Relaxed structures: P-31m Ta2N(10-10) on F-43m BN(110)

2 cells of Ta2N(10-10) on 6 of BN(110), with [0001] along [1-10]; the film is strained by +3.7% and +2.6% in the plane and −2.9% along its normal. The learned potential PET-MAD placed the film on the substrate, for up to three pairs of terminations. DFT then relaxed up to 6 Å on each side of the interface, with the rest of the substrate held and the rest of the film rigid, and the same atoms of each slab alone.

The strained slab of P-31m Ta2N(10-10) alone (18 N and 36 Ta atoms), relaxed in r2SCAN+rVV10:
54
Lattice="5.1061 0 0 0 10.8317 0 0 0 25.6" pbc="T T F"
N 5.091 0.531 6.966
Ta 1.054 2.234 7.035
Ta 4.022 4.244 7.035
N 5.091 5.947 6.966
Ta 1.054 7.65 7.035
Ta 4.022 9.66 7.035
N 2.538 3.239 8.218
N 2.538 8.655 8.218
Ta 3.741 1.449 8.324
Ta 1.334 5.029 8.324
Ta 3.741 6.864 8.324
Ta 1.334 10.445 8.324
N 5.091 0.531 9.825
Ta 1.25 2.358 9.798
Ta 3.825 4.121 9.798
N 5.091 5.947 9.825
Ta 1.25 7.773 9.798
Ta 3.825 9.537 9.798
Ta 3.82 1.427 11.317
N 5.091 3.24 11.338
Ta 1.256 5.052 11.318
Ta 3.82 6.843 11.317
N 5.091 8.656 11.338
Ta 1.256 10.468 11.318
N 2.541 0.53 12.799
Ta 1.3 2.329 12.801
Ta 3.774 4.149 12.802
N 2.541 5.946 12.799
Ta 1.3 7.745 12.801
Ta 3.774 9.564 12.802
Ta 3.825 1.423 14.263
N 5.094 3.241 14.264
Ta 1.258 5.054 14.266
Ta 3.825 6.839 14.263
N 5.094 8.657 14.264
Ta 1.258 10.47 14.266
N 5.094 0.531 15.765
Ta 1.263 2.357 15.777
Ta 3.817 4.123 15.774
N 5.094 5.947 15.765
Ta 1.263 7.773 15.777
Ta 3.817 9.539 15.774
Ta 3.749 1.455 17.244
Ta 1.331 5.015 17.248
Ta 3.749 6.871 17.244
Ta 1.331 10.431 17.248
N 2.542 3.235 17.362
N 2.542 8.651 17.362
Ta 4.071 4.208 18.547
Ta 4.071 9.624 18.547
Ta 1.015 2.263 18.553
Ta 1.015 7.679 18.553
N 5.091 0.532 18.683
N 5.091 5.948 18.683
